Relaxed structures: Pbcn FeAl3Si2(001) on R-3m RbDyO2(0001)

3 cells of FeAl3Si2(001) on 10 of RbDyO2(0001), with [010] along [1-100]; the film is strained by −0.2% and −3.9% in the plane and +1.2% along its normal. The learned potential PET-MAD placed the film on the substrate, for up to three pairs of terminations. DFT then relaxed up to 6 Å on each side of the interface, with the rest of the substrate held and the rest of the film rigid, and the same atoms of each slab alone.

The interface (54 Al, 30 Dy, 18 Fe, 60 O, 30 Rb and 36 Si atoms), relaxed in r2SCAN+rVV10:
228
Lattice="-5.1997 -3.002 0 8.6661 -15.0101 0 0 0 50.4" pbc="T T F"
Rb 5.07 -15.088 7.538
Rb 3.336 -12.085 7.538
Rb 1.603 -9.083 7.538
Rb -0.13 -6.082 7.538
Rb -1.863 -3.079 7.538
O 6.864 -16.048 9.373
O 5.131 -13.046 9.373
O 3.398 -10.044 9.373
O 1.665 -7.042 9.373
O -0.069 -4.04 9.373
O 3.507 -15.984 9.484
O 1.774 -12.982 9.484
O 0.041 -9.98 9.484
O -1.693 -6.978 9.484
O -3.426 -3.976 9.484
Dy 6.939 -14.003 10.468
Dy 5.206 -11.001 10.468
Dy 3.473 -7.999 10.468
Dy 1.74 -4.997 10.468
Dy 0.006 -1.995 10.468
Dy 5.184 -17.018 10.615
Dy 3.45 -14.016 10.615
Dy 1.717 -11.014 10.615
Dy -0.016 -8.012 10.615
Dy -1.749 -5.01 10.615
O 5.22 -14.995 11.736
O 8.626 -15.031 11.684
O 3.487 -11.993 11.736
O 6.893 -12.029 11.684
O 1.754 -8.991 11.736
O 5.16 -9.027 11.684
O 0.02 -5.989 11.736
O 3.427 -6.024 11.684
O -1.713 -2.987 11.736
O 1.694 -3.022 11.684
Rb 3.466 -16.011 13.782
Rb 1.733 -13.009 13.782
Rb 5.2 -13.009 13.782
Rb 0 -10.007 13.782
Rb 3.466 -10.007 13.782
Rb -1.733 -7.005 13.782
Rb 1.733 -7.005 13.782
Rb -3.466 -4.003 13.782
Rb 0 -4.003 13.782
Rb -1.733 -1.001 13.782
O 3.466 -14.009 15.876
O 6.933 -14.009 15.876
O 1.733 -11.007 15.876
O 5.2 -11.007 15.876
O 0 -8.005 15.876
O 3.466 -8.005 15.876
O -1.733 -5.003 15.876
O 1.733 -5.003 15.876
O -3.466 -2.001 15.876
O 0 -2.001 15.876
Dy 5.2 -15.01 17.02
Dy 3.466 -12.008 17.02
Dy 6.933 -12.008 17.02
Dy 1.733 -9.006 17.02
Dy 5.2 -9.006 17.02
Dy 0 -6.004 17.02
Dy 3.466 -6.004 17.02
Dy -1.733 -3.002 17.02
Dy 1.733 -3.002 17.02
Dy 0 0 17.02
O 3.466 -16.011 18.165
O 1.733 -13.009 18.165
O 5.2 -13.009 18.165
O 0 -10.007 18.165
O 3.466 -10.007 18.165
O -1.733 -7.005 18.165
O 1.733 -7.005 18.165
O -3.466 -4.003 18.165
O 0 -4.003 18.165
O -1.733 -1.001 18.165
Rb 3.466 -14.009 20.258
Rb 6.933 -14.009 20.258
Rb 1.733 -11.007 20.258
Rb 5.2 -11.007 20.258
Rb 0 -8.005 20.258
Rb 3.466 -8.005 20.258
Rb -1.733 -5.003 20.258
Rb 1.733 -5.003 20.258
Rb -3.466 -2.001 20.258
Rb 0 -2.001 20.258
O 5.172 -15.022 22.304
O 3.443 -12.027 22.3
O 1.707 -9.016 22.298
O -0.024 -6.021 22.301
O -1.756 -3.014 22.294
O 3.502 -17.982 22.356
O 1.769 -14.994 22.365
O 0.041 -11.986 22.354
O -1.699 -8.981 22.364
O -3.422 -5.988 22.355
Dy 6.94 -15.998 23.423
Dy 5.209 -13.008 23.442
Dy 3.477 -10.001 23.415
Dy 1.74 -6.997 23.436
Dy 0.015 -4.002 23.419
Dy 3.455 -16.018 23.576
Dy 1.724 -13.014 23.572
Dy -0.005 -10.009 23.576
Dy -1.744 -7.011 23.574
Dy -3.465 -4.002 23.572
O 6.88 -14.045 24.546
O 5.148 -11.03 24.525
O 3.424 -8.035 24.52
O 1.677 -5.031 24.543
O -0.035 -2.022 24.501
O 3.528 -13.972 24.64
O 1.805 -10.964 24.629
O 0.069 -7.969 24.64
O -1.662 -4.958 24.631
O -3.392 -1.963 24.634
Rb 3.578 -11.921 26.521
Rb 1.922 -8.918 26.534
Rb -1.484 -2.864 26.495
Rb 5.227 -15.01 26.584
Rb 0.018 -5.986 26.568
Al 7.968 -15.041 29.848
Al 3.445 -13.417 29.898
Al 5.06 -9.994 29.855
Al 0.485 -8.315 29.896
Al 2.178 -5.046 29.864
Al -2.39 -3.377 29.92
Al 6.008 -13.397 31.142
Al 1.072 -10.817 31.135
Al 3.104 -8.39 31.139
Al -1.823 -5.838 31.15
Al 0.217 -3.392 31.138
Al 3.96 -15.848 31.155
Si 1.504 -13.98 31.545
Si 3.525 -11.419 31.492
Si 0.632 -6.405 31.545
Si -2.251 -1.41 31.522
Si -1.388 -8.981 31.574
Si -4.282 -3.98 31.577
Fe 7.786 -14.703 32.383
Fe 3.7 -13.638 32.38
Fe 4.897 -9.697 32.381
Fe 0.81 -8.629 32.376
Fe 2.008 -4.694 32.387
Fe -2.08 -3.634 32.386
Si 2.479 -15.537 33.234
Si 5.53 -14.807 33.232
Si -0.397 -10.54 33.231
Si 2.643 -9.81 33.223
Si -3.296 -5.534 33.239
Si -0.249 -4.797 33.236
Al 1.893 -12.261 33.414
Al 5.157 -11.959 33.418
Al -1.001 -7.255 33.436
Al 2.28 -6.964 33.439
Al -3.888 -2.249 33.431
Al -0.621 -1.957 33.435
Al 7.689 -14.737 34.727
Al 3.622 -13.704 34.724
Al 4.806 -9.738 34.725
Al 0.735 -8.71 34.724
Al 1.911 -4.734 34.73
Al -2.159 -3.701 34.728
Al 2.115 -15.5 36.001
Al 5.383 -15.118 36.018
Al -0.774 -10.497 36.001
Al 2.494 -10.115 36.018
Al -3.663 -5.493 36.001
Al -0.394 -5.112 36.018
Si 1.761 -12.551 36.179
Si 4.843 -11.92 36.195
Si -1.128 -7.548 36.179
Si 1.954 -6.916 36.195
Si -4.017 -2.544 36.179
Si -0.934 -1.913 36.195
Fe 7.608 -14.75 37.093
Fe 3.567 -13.749 37.093
Fe 4.719 -9.747 37.093
Fe 0.678 -8.745 37.093
Fe 1.83 -4.744 37.093
Fe -2.211 -3.742 37.093
Si 3.686 -15.923 37.992
Si 5.807 -13.548 38.007
Si 0.797 -10.92 37.992
Si 2.918 -8.545 38.007
Si -2.092 -5.916 37.992
Si 0.03 -3.542 38.007
Al 1.343 -14.116 38.168
Al 3.264 -11.497 38.186
Al -1.546 -9.113 38.168
Al 0.375 -6.494 38.186
Al -4.435 -4.11 38.168
Al -2.514 -1.49 38.186
Al 7.662 -14.724 39.456
Al 3.633 -13.734 39.452
Al 4.773 -9.72 39.456
Al 0.745 -8.73 39.452
Al 1.885 -4.717 39.456
Al -2.144 -3.727 39.452
Al 4.018 -15.966 40.715
Al 5.926 -13.26 40.717
Al 1.13 -10.962 40.715
Al 3.037 -8.256 40.717
Al -1.759 -5.959 40.715
Al 0.149 -3.253 40.717
Si 1.472 -13.846 40.9
Si 3.595 -11.523 40.9
Si -1.417 -8.842 40.9
Si 0.706 -6.519 40.9
Si -4.306 -3.839 40.9
Si -2.183 -1.516 40.9
Fe 7.747 -14.636 41.801
Fe 3.738 -13.697 41.797
Fe 4.859 -9.633 41.801
Fe 0.849 -8.694 41.797
Fe 1.97 -4.63 41.801
Fe -2.039 -3.69 41.797
Si 2.4 -15.464 42.606
Si 5.544 -14.913 42.606
Si -0.489 -10.461 42.606
Si 2.656 -9.909 42.606
Si -3.377 -5.458 42.606
Si -0.233 -4.906 42.606
Al 1.943 -12.371 42.883
Al 5.113 -11.853 42.882
Al -0.946 -7.367 42.883
Al 2.224 -6.85 42.882
Al -3.834 -2.364 42.883
Al -0.665 -1.846 42.882

The strained slab of Pbcn FeAl3Si2(001) alone (54 Al, 18 Fe and 36 Si atoms), relaxed in r2SCAN+rVV10:
108
Lattice="-5.1997 -3.002 0 8.6661 -15.0101 0 0 0 26.88" pbc="T T F"
Al 7.914 -15.11 6.933
Al 3.425 -13.334 6.932
Al 5.054 -10.073 6.932
Al 0.519 -8.31 6.931
Al 2.185 -5.085 6.932
Al -2.327 -3.289 6.932
Al 3.939 -15.847 8.194
Al 5.989 -13.397 8.192
Al 1.051 -10.834 8.191
Al 3.101 -8.39 8.196
Al -1.833 -5.829 8.194
Al 0.223 -3.389 8.193
Si 1.51 -13.989 8.598
Si 3.503 -11.421 8.58
Si -1.374 -8.985 8.612
Si 0.62 -6.413 8.588
Si -4.259 -3.974 8.589
Si -2.28 -1.413 8.607
Fe 7.776 -14.708 9.44
Fe 3.69 -13.642 9.439
Fe 4.886 -9.706 9.441
Fe 0.806 -8.636 9.438
Fe 2.003 -4.7 9.441
Fe -2.082 -3.633 9.439
Si 2.472 -15.545 10.287
Si 5.516 -14.81 10.287
Si -0.411 -10.544 10.287
Si 2.632 -9.811 10.285
Si -3.3 -5.535 10.285
Si -0.255 -4.804 10.286
Al 1.876 -12.268 10.475
Al 5.159 -11.967 10.476
Al -1.009 -7.26 10.482
Al 2.274 -6.964 10.484
Al -3.904 -2.264 10.481
Al -0.608 -1.959 10.481
Al 7.68 -14.746 11.781
Al 3.614 -13.71 11.779
Al 4.795 -9.744 11.781
Al 0.727 -8.709 11.779
Al 1.906 -4.738 11.781
Al -2.16 -3.702 11.779
Al 2.106 -15.507 13.055
Al 5.375 -15.125 13.072
Al -0.782 -10.504 13.055
Al 2.486 -10.122 13.072
Al -3.671 -5.5 13.055
Al -0.402 -5.119 13.072
Si 1.753 -12.558 13.233
Si 4.835 -11.927 13.25
Si -1.136 -7.555 13.233
Si 1.946 -6.923 13.25
Si -4.025 -2.551 13.233
Si -0.943 -1.92 13.25
Fe 7.6 -14.757 14.147
Fe 3.558 -13.756 14.148
Fe 4.711 -9.754 14.147
Fe 0.67 -8.752 14.148
Fe 1.822 -4.75 14.147
Fe -2.219 -3.749 14.148
Si 3.678 -15.93 15.046
Si 0.789 -10.927 15.046
Si -2.1 -5.923 15.046
Si 5.799 -13.555 15.061
Si 2.91 -8.552 15.061
Si 0.022 -3.549 15.061
Al 1.334 -14.123 15.222
Al 3.256 -11.504 15.24
Al -1.554 -9.12 15.222
Al 0.367 -6.501 15.24
Al -4.443 -4.117 15.222
Al -2.522 -1.497 15.24
Al 7.654 -14.731 16.51
Al 3.625 -13.741 16.506
Al 4.765 -9.727 16.51
Al 0.736 -8.737 16.506
Al 1.876 -4.724 16.51
Al -2.152 -3.734 16.506
Al 4.01 -15.973 17.77
Al 5.918 -13.267 17.771
Al 1.122 -10.969 17.77
Al 3.029 -8.263 17.771
Al -1.767 -5.966 17.77
Al 0.141 -3.26 17.771
Si 1.464 -13.853 17.954
Si 3.587 -11.53 17.955
Si -1.425 -8.849 17.954
Si 0.698 -6.527 17.955
Si -4.314 -3.846 17.954
Si -2.191 -1.523 17.955
Fe 7.739 -14.643 18.855
Fe 3.73 -13.704 18.851
Fe 4.851 -9.64 18.855
Fe 0.841 -8.701 18.851
Fe 1.962 -4.637 18.855
Fe -2.047 -3.697 18.851
Si 2.392 -15.471 19.66
Si 5.536 -14.92 19.661
Si -0.497 -10.468 19.66
Si 2.647 -9.916 19.661
Si -3.385 -5.465 19.66
Si -0.241 -4.913 19.661
Al 1.935 -12.378 19.937
Al 5.105 -11.86 19.936
Al -0.954 -7.375 19.937
Al 2.216 -6.857 19.936
Al -3.843 -2.371 19.937
Al -0.673 -1.853 19.936
